Relaxed structures: F-43m CdS(110) on Pnma K2SO4(100)

5 cells of CdS(110) on 2 of K2SO4(100), with [001] along [010]; the film is strained by −3.2% and −4.2% in the plane and +4.0% along its normal. The learned potential PET-MAD placed the film on the substrate, for up to three pairs of terminations. DFT then relaxed up to 6 Å on each side of the interface, with the rest of the substrate held and the rest of the film rigid, and the same atoms of each slab alone.

The interface (55 Cd, 40 K, 80 O and 75 S atoms), relaxed in r2SCAN+rVV10:
250
Lattice="5.6761 0 0 0 19.8436 0 0 0 56" pbc="T T F"
K 4.249 3.037 7.117
K 4.249 12.959 7.117
O 4.268 5.693 7.468
O 4.268 15.615 7.468
O 0.194 1.548 8.461
O 2.623 1.56 8.472
K 4.257 8.81 8.483
O 0.194 11.469 8.461
O 2.623 11.481 8.472
K 4.257 18.732 8.483
O 1.417 9.376 8.57
O 1.417 19.298 8.57
S 4.258 5.687 8.946
S 4.258 15.609 8.946
S 1.409 0.87 8.994
S 1.409 10.791 8.994
O 4.255 4.269 9.432
O 4.255 14.191 9.432
O 3.048 6.364 9.47
O 5.46 6.365 9.484
O 3.048 16.286 9.47
O 5.46 16.287 9.484
K 1.418 4.14 9.77
K 1.418 14.062 9.77
O 1.403 0.972 10.477
O 1.403 10.894 10.477
K 4.256 1.955 10.757
K 4.256 11.877 10.757
K 1.421 7.963 10.882
K 1.421 17.884 10.882
O 4.256 9.091 11.133
O 4.256 19.013 11.133
K 4.257 5.862 12.139
K 4.257 15.784 12.139
O 0.206 3.483 12.342
O 2.627 3.475 12.341
O 0.206 13.405 12.342
O 2.627 13.397 12.341
O 1.423 5.569 12.367
O 1.423 15.491 12.367
S 4.257 9.126 12.612
S 4.257 19.048 12.612
S 1.419 4.166 12.863
S 1.419 14.088 12.863
O 4.257 0.606 13.104
O 3.049 8.445 13.132
O 5.465 8.445 13.132
O 4.257 10.528 13.104
O 3.049 18.366 13.132
O 5.465 18.366 13.132
K 1.419 0.895 13.33
K 1.419 10.817 13.33
O 1.419 4.128 14.336
O 1.419 14.05 14.336
K 4.257 2.959 14.492
K 4.257 12.88 14.492
K 1.419 6.963 14.672
K 1.419 16.885 14.672
O 4.257 5.793 14.828
O 4.257 15.715 14.828
K 4.257 9.027 15.834
K 4.257 18.948 15.834
O 0.211 1.477 16.032
O 2.627 1.477 16.032
O 0.211 11.399 16.032
O 2.627 11.399 16.032
O 1.419 9.316 16.06
O 1.419 19.237 16.06
S 4.257 5.756 16.301
S 4.257 15.677 16.301
S 1.419 0.795 16.551
S 1.419 10.717 16.551
O 4.257 4.355 16.791
O 3.049 6.438 16.82
O 5.465 6.438 16.82
O 4.257 14.276 16.791
O 3.049 16.36 16.82
O 5.465 16.36 16.82
K 1.419 4.066 17.018
K 1.419 13.988 17.018
O 1.419 0.832 18.024
O 1.419 10.754 18.024
K 4.257 2.002 18.18
K 4.257 11.924 18.18
K 1.419 7.92 18.359
K 1.419 17.841 18.359
O 4.257 9.089 18.515
O 4.257 19.011 18.515
K 4.257 5.856 19.522
K 4.257 15.778 19.522
O 0.211 3.484 19.72
O 2.627 3.484 19.72
O 1.419 5.567 19.748
O 0.211 13.406 19.72
O 2.627 13.406 19.72
O 1.419 15.489 19.748
S 4.257 9.14 19.992
S 4.272 19.076 19.995
S 1.419 4.166 20.24
S 1.418 14.086 20.241
O 4.311 0.643 20.458
O 5.462 8.449 20.517
O 3.035 8.481 20.514
O 4.277 10.548 20.481
O 3.047 18.431 20.533
O 5.474 18.376 20.523
K 1.455 0.951 20.707
K 1.431 10.823 20.726
O 1.406 4.128 21.716
O 1.405 14.034 21.72
K 4.313 2.953 21.867
K 1.416 6.93 22.029
K 4.255 12.871 21.986
K 1.471 16.897 22.025
O 4.093 5.942 22.177
O 4.103 15.692 22.17
O 2.765 1.366 23.213
K 4.318 9.011 23.182
K 4.387 19.065 23.336
O 0.359 1.466 23.441
O 1.482 9.208 23.437
O 2.716 11.291 23.528
S 4.155 5.766 23.649
S 4.184 15.738 23.65
O 0.299 11.301 23.659
S 1.612 0.97 24.04
O 4.143 4.341 24.01
S 1.528 10.575 24.025
O 5.474 16.379 24.029
O 5.402 6.414 24.137
O 1.569 19.334 24.129
O 4.119 14.369 24.209
O 3.057 16.552 24.176
O 2.976 6.436 24.267
K 1.241 4.079 24.361
K 1.244 13.841 24.361
O 1.748 1.58 25.41
O 1.606 10.425 25.518
K 1.311 7.719 25.667
K 1.265 17.494 25.809
S 4.838 0.04 26.934
S 4.785 12.13 26.929
Cd 3.287 2.003 26.966
S 4.79 4.003 27.033
S 4.38 8.166 27.115
Cd 3.121 10.344 27.2
S 4.65 16.045 27.266
Cd 3.5 5.936 27.664
Cd 3.466 13.979 27.746
Cd 3.615 18.126 28.046
Cd 0.252 0.357 29.181
S 1.947 2.163 29.199
Cd 0.06 8.163 29.231
Cd 0.103 11.943 29.212
Cd 0.204 3.984 29.278
S 1.615 6.115 29.289
S 1.724 10.05 29.291
S 1.682 13.946 29.423
Cd 0.246 15.975 29.421
S 1.651 18.067 29.473
S 4.641 0.19 31.398
S 4.572 4.135 31.447
Cd 2.968 6.096 31.435
S 4.577 12.01 31.443
Cd 3.038 2.139 31.476
S 4.545 8.064 31.461
Cd 2.996 10.045 31.461
Cd 3.054 13.986 31.53
S 4.523 16.023 31.507
Cd 3.083 18.08 31.557
Cd 0.174 0.145 33.621
S 1.709 2.13 33.62
Cd 0.174 4.113 33.621
S 1.709 6.099 33.62
Cd 0.174 8.082 33.621
S 1.709 10.067 33.62
Cd 0.174 12.051 33.621
S 1.709 14.036 33.62
Cd 0.174 16.02 33.621
S 1.709 18.005 33.62
S 4.547 0.146 35.776
Cd 3.012 2.129 35.777
S 4.547 4.114 35.776
Cd 3.012 6.098 35.777
S 4.547 8.083 35.776
Cd 3.012 10.066 35.777
S 4.547 12.052 35.776
Cd 3.012 14.035 35.777
S 4.547 16.02 35.776
Cd 3.012 18.004 35.777
Cd 0.174 0.145 37.933
S 1.709 2.13 37.932
Cd 0.174 4.113 37.933
S 1.709 6.099 37.932
Cd 0.174 8.082 37.933
S 1.709 10.067 37.932
Cd 0.174 12.051 37.933
S 1.709 14.036 37.932
Cd 0.174 16.02 37.933
S 1.709 18.005 37.932
S 4.547 0.146 40.088
Cd 3.012 2.129 40.089
S 4.547 4.114 40.088
Cd 3.012 6.098 40.089
S 4.547 8.083 40.088
Cd 3.012 10.066 40.089
S 4.547 12.052 40.088
Cd 3.012 14.035 40.089
S 4.547 16.02 40.088
Cd 3.012 18.004 40.089
Cd 0.174 0.145 42.245
S 1.709 2.13 42.244
Cd 0.174 4.113 42.245
S 1.709 6.099 42.244
Cd 0.174 8.082 42.245
S 1.709 10.067 42.244
Cd 0.174 12.051 42.245
S 1.709 14.036 42.244
Cd 0.174 16.02 42.245
S 1.709 18.005 42.244
Cd 3.062 2.137 44.342
Cd 3.062 6.106 44.342
Cd 3.062 10.075 44.342
Cd 3.062 14.044 44.342
Cd 3.062 18.012 44.342
S 4.597 0.155 44.436
S 4.597 4.123 44.436
S 4.597 8.092 44.436
S 4.597 12.061 44.436
S 4.597 16.029 44.436
S 1.707 2.15 46.463
S 1.707 6.118 46.463
S 1.707 10.087 46.463
S 1.707 14.056 46.463
S 1.707 18.024 46.463
Cd 0.175 0.165 46.673
Cd 0.175 4.133 46.673
Cd 0.175 8.102 46.673
Cd 0.175 12.071 46.673
Cd 0.175 16.04 46.673
Cd 3.45 2.152 48.194
Cd 3.45 6.121 48.194
Cd 3.45 10.09 48.194
Cd 3.45 14.058 48.194
Cd 3.45 18.027 48.194
S 4.694 0.167 48.886
S 4.694 4.136 48.886
S 4.694 8.105 48.886
S 4.694 12.073 48.886
S 4.694 16.042 48.886

The strained slab of F-43m CdS(110) alone (55 Cd and 55 S atoms), relaxed in r2SCAN+rVV10:
110
Lattice="5.6761 0 0 0 19.8436 0 0 0 35.84" pbc="T T F"
S 4.683 0.152 6.966
S 4.686 4.122 6.968
S 4.683 8.09 6.967
S 4.687 12.062 6.967
S 4.685 16.03 6.966
Cd 3.441 2.139 7.659
Cd 3.44 6.106 7.659
Cd 3.442 10.077 7.663
Cd 3.442 14.045 7.659
Cd 3.439 18.015 7.66
Cd 0.166 0.152 9.179
Cd 0.165 4.12 9.183
Cd 0.167 8.089 9.177
Cd 0.167 12.058 9.182
Cd 0.167 16.028 9.178
S 1.699 2.136 9.389
S 1.698 6.105 9.392
S 1.698 10.073 9.391
S 1.698 14.044 9.389
S 1.698 18.013 9.391
S 4.59 0.142 11.418
S 4.586 4.109 11.421
S 4.591 8.078 11.418
S 4.588 12.048 11.42
S 4.591 16.017 11.418
Cd 3.053 2.122 11.509
Cd 3.055 6.094 11.511
Cd 3.055 10.061 11.509
Cd 3.055 14.032 11.51
Cd 3.056 18 11.511
Cd 0.166 0.132 13.609
S 1.701 2.117 13.608
Cd 0.166 4.1 13.609
S 1.701 6.085 13.608
Cd 0.166 8.069 13.609
S 1.701 10.054 13.608
Cd 0.166 12.038 13.609
S 1.701 14.023 13.608
Cd 0.166 16.006 13.609
S 1.701 17.992 13.608
S 4.539 0.132 15.764
Cd 3.004 2.116 15.765
S 4.539 4.101 15.764
Cd 3.004 6.085 15.765
S 4.539 8.07 15.764
Cd 3.004 10.053 15.765
S 4.539 12.039 15.764
Cd 3.004 14.022 15.765
S 4.539 16.007 15.764
Cd 3.004 17.991 15.765
Cd 0.166 0.132 17.921
S 1.701 2.117 17.92
Cd 0.166 4.1 17.921
S 1.701 6.085 17.92
Cd 0.166 8.069 17.921
S 1.701 10.054 17.92
Cd 0.166 12.038 17.921
S 1.701 14.023 17.92
Cd 0.166 16.006 17.921
S 1.701 17.992 17.92
S 4.539 0.132 20.076
Cd 3.004 2.116 20.077
S 4.539 4.101 20.076
Cd 3.004 6.085 20.077
S 4.539 8.07 20.076
Cd 3.004 10.053 20.077
S 4.539 12.039 20.076
Cd 3.004 14.022 20.077
S 4.539 16.007 20.076
Cd 3.004 17.991 20.077
Cd 0.166 0.132 22.233
S 1.701 2.117 22.232
Cd 0.166 4.1 22.233
S 1.701 6.085 22.232
Cd 0.166 8.069 22.233
S 1.701 10.054 22.232
Cd 0.166 12.038 22.233
S 1.701 14.023 22.232
Cd 0.166 16.006 22.233
S 1.701 17.992 22.232
Cd 3.055 2.124 24.33
Cd 3.055 6.093 24.33
Cd 3.055 10.062 24.33
Cd 3.055 14.03 24.33
Cd 3.055 17.999 24.33
S 4.59 0.141 24.424
S 4.59 4.11 24.424
S 4.59 8.079 24.424
S 4.59 12.048 24.424
S 4.59 16.016 24.424
S 1.699 2.136 26.451
S 1.699 6.105 26.451
S 1.699 10.074 26.451
S 1.699 14.043 26.451
S 1.699 18.011 26.451
Cd 0.168 0.151 26.661
Cd 0.168 4.12 26.661
Cd 0.168 8.089 26.661
Cd 0.168 12.058 26.661
Cd 0.168 16.026 26.661
Cd 3.442 2.139 28.181
Cd 3.442 6.108 28.181
Cd 3.442 10.076 28.181
Cd 3.442 14.045 28.181
Cd 3.442 18.014 28.181
S 4.686 0.154 28.874
S 4.686 4.123 28.874
S 4.686 8.091 28.874
S 4.686 12.06 28.874
S 4.686 16.029 28.874

The interface (55 Cd, 40 K, 80 O and 75 S atoms), relaxed in r2SCAN+rVV10:
250
Lattice="5.6761 0 0 0 19.8436 0 0 0 56" pbc="T T F"
K 1.416 6.907 7.141
K 1.416 16.828 7.141
O 4.25 6.529 7.157
O 4.25 16.451 7.157
K 4.255 9.183 8.184
K 4.255 19.105 8.184
O 0.205 1.419 8.348
O 4.252 4.368 8.341
O 1.412 9.233 8.318
O 0.205 11.341 8.348
O 4.252 14.29 8.341
O 1.412 19.155 8.318
O 2.629 1.413 8.358
O 2.629 11.335 8.358
S 4.253 5.831 8.481
S 4.253 15.752 8.481
S 1.414 0.725 8.832
S 1.414 10.647 8.832
O 3.036 6.262 9.228
O 5.475 6.259 9.222
O 3.036 16.183 9.228
O 5.475 16.181 9.222
K 1.42 3.888 9.252
K 1.42 13.81 9.252
O 1.407 0.703 10.32
O 1.407 10.625 10.32
K 4.26 2.004 10.402
K 4.26 11.926 10.402
K 1.419 7.905 10.682
K 1.419 17.826 10.682
O 4.256 9.077 10.8
O 4.256 18.999 10.8
K 4.258 5.894 11.82
K 4.258 15.816 11.82
O 0.206 3.488 11.996
O 2.627 3.48 11.995
O 1.423 5.572 12.048
O 0.206 13.409 11.996
O 2.627 13.402 11.995
O 1.423 15.493 12.048
S 4.257 9.128 12.275
S 4.257 19.05 12.275
S 1.419 4.166 12.528
S 1.419 14.088 12.528
O 4.257 0.606 12.768
O 3.049 8.445 12.797
O 5.465 8.445 12.797
O 4.257 10.528 12.768
O 3.049 18.366 12.797
O 5.465 18.366 12.797
K 1.419 0.895 12.994
K 1.419 10.817 12.994
O 1.419 4.128 14.001
O 1.419 14.05 14.001
K 4.257 2.959 14.157
K 4.257 12.88 14.157
K 1.419 6.963 14.336
K 1.419 16.885 14.336
O 4.257 5.793 14.492
O 4.257 15.715 14.492
K 4.257 9.027 15.499
K 4.257 18.948 15.499
O 0.211 1.477 15.696
O 2.627 1.477 15.696
O 1.419 9.316 15.725
O 0.211 11.399 15.696
O 2.627 11.399 15.696
O 1.419 19.237 15.725
S 4.257 5.756 15.965
S 4.257 15.677 15.965
S 1.419 0.795 16.215
S 1.419 10.717 16.215
O 4.257 4.355 16.456
O 3.049 6.438 16.484
O 5.465 6.438 16.484
O 4.257 14.276 16.456
O 3.049 16.36 16.484
O 5.465 16.36 16.484
K 1.419 4.066 16.682
K 1.419 13.988 16.682
O 1.419 0.832 17.688
O 1.419 10.754 17.688
K 4.257 2.002 17.845
K 4.257 11.924 17.845
K 1.419 7.92 18.024
K 1.419 17.841 18.024
O 4.257 9.089 18.18
O 4.257 19.011 18.18
K 4.257 5.856 19.186
K 4.257 15.778 19.186
O 0.211 3.484 19.384
O 2.627 3.484 19.384
O 1.419 5.567 19.413
O 0.211 13.406 19.384
O 2.627 13.406 19.384
O 1.419 15.489 19.413
S 4.242 9.153 19.663
S 4.237 19.056 19.66
S 1.423 4.166 19.905
S 1.42 14.087 19.903
O 4.214 10.572 20.12
O 4.212 0.622 20.152
O 3.035 8.461 20.175
O 5.47 8.505 20.181
O 3.028 18.363 20.164
O 5.455 18.395 20.182
K 1.374 0.869 20.359
K 1.393 10.776 20.415
O 1.447 4.117 21.382
O 1.422 14.019 21.387
K 4.272 2.957 21.523
K 4.28 12.873 21.496
K 1.33 7.015 21.67
K 1.366 16.962 21.679
O 4.473 5.662 21.781
O 4.313 15.744 21.761
O 1.399 19.388 22.917
O 0.403 1.738 23.128
S 4.319 5.761 23.247
S 4.244 15.762 23.239
K 4.184 18.91 23.27
O 5.511 10.936 23.352
O 3.036 6.424 23.572
O 2.243 10.78 23.623
O 4.242 14.346 23.721
O 3.01 16.438 23.684
S 1.274 0.728 23.778
O 4.307 4.38 23.826
O 5.448 6.517 23.833
O 5.424 16.464 23.79
O 2.606 1.31 24.046
K 1.525 4.275 23.999
K 1.367 14.4 24.036
K 3.919 8.745 24.348
S 0.942 10.79 24.312
O 0.593 0.338 25.066
O 0.741 9.527 25.088
K 3.928 12.324 25.084
K 4.589 2.344 25.311
O 0.899 11.966 25.259
S 2.698 6.611 26.919
S 2.97 18.442 26.939
S 2.691 14.451 27.04
Cd 1.388 0.449 27.215
S 2.343 2.76 27.193
Cd 1.361 8.709 27.187
S 3.108 10.458 27.273
Cd 1.496 12.313 27.548
Cd 1.53 16.566 27.528
Cd 1.295 4.888 27.87
S 5.47 0.661 29.203
Cd 3.8 2.552 29.229
Cd 3.821 6.754 29.156
Cd 3.972 14.51 29.183
Cd 3.93 18.515 29.25
S 5.616 8.506 29.267
S 5.498 16.518 29.324
S 5.526 12.538 29.381
S 5.215 4.646 29.509
Cd 4.088 10.48 29.536
Cd 1.032 0.631 31.413
S 2.668 6.578 31.43
S 2.72 14.569 31.414
S 2.642 18.524 31.432
S 2.605 2.595 31.469
Cd 1.107 4.605 31.493
Cd 1.111 8.521 31.492
S 2.598 10.553 31.52
Cd 1.161 12.623 31.518
Cd 1.124 16.516 31.485
S 5.467 0.641 33.615
Cd 3.932 2.625 33.616
S 5.467 4.61 33.615
Cd 3.932 6.593 33.616
S 5.467 8.579 33.615
Cd 3.932 10.562 33.616
S 5.467 12.547 33.615
Cd 3.932 14.531 33.616
S 5.467 16.516 33.615
Cd 3.932 18.5 33.616
Cd 1.094 0.64 35.772
S 2.629 2.626 35.771
Cd 1.094 4.609 35.772
S 2.629 6.594 35.771
Cd 1.094 8.578 35.772
S 2.629 10.563 35.771
Cd 1.094 12.546 35.772
S 2.629 14.532 35.771
Cd 1.094 16.515 35.772
S 2.629 18.5 35.771
S 5.467 0.641 37.927
Cd 3.932 2.625 37.928
S 5.467 4.61 37.927
Cd 3.932 6.593 37.928
S 5.467 8.579 37.927
Cd 3.932 10.562 37.928
S 5.467 12.547 37.927
Cd 3.932 14.531 37.928
S 5.467 16.516 37.927
Cd 3.932 18.5 37.928
Cd 1.094 0.64 40.084
S 2.629 2.626 40.083
Cd 1.094 4.609 40.084
S 2.629 6.594 40.083
Cd 1.094 8.578 40.084
S 2.629 10.563 40.083
Cd 1.094 12.546 40.084
S 2.629 14.532 40.083
Cd 1.094 16.515 40.084
S 2.629 18.5 40.083
S 5.467 0.641 42.239
Cd 3.932 2.625 42.239
S 5.467 4.61 42.239
Cd 3.932 6.593 42.239
S 5.467 8.579 42.239
Cd 3.932 10.562 42.239
S 5.467 12.547 42.239
Cd 3.932 14.531 42.239
S 5.467 16.516 42.239
Cd 3.932 18.5 42.239
Cd 1.144 0.649 44.337
Cd 1.144 4.617 44.337
Cd 1.144 8.586 44.337
Cd 1.144 12.555 44.337
Cd 1.144 16.523 44.337
S 2.679 2.635 44.431
S 2.679 6.603 44.431
S 2.679 10.572 44.431
S 2.679 14.541 44.431
S 2.679 18.509 44.431
S 5.465 0.661 46.458
S 5.465 4.63 46.458
S 5.465 8.598 46.458
S 5.465 12.567 46.458
S 5.465 16.536 46.458
Cd 3.933 2.645 46.668
Cd 3.933 6.613 46.668
Cd 3.933 10.582 46.668
Cd 3.933 14.551 46.668
Cd 3.933 18.52 46.668
Cd 1.531 0.663 48.188
Cd 1.531 4.632 48.188
Cd 1.531 8.601 48.188
Cd 1.531 12.57 48.188
Cd 1.531 16.538 48.188
S 2.775 2.647 48.881
S 2.775 6.616 48.881
S 2.775 10.585 48.881
S 2.775 14.553 48.881
S 2.775 18.522 48.881
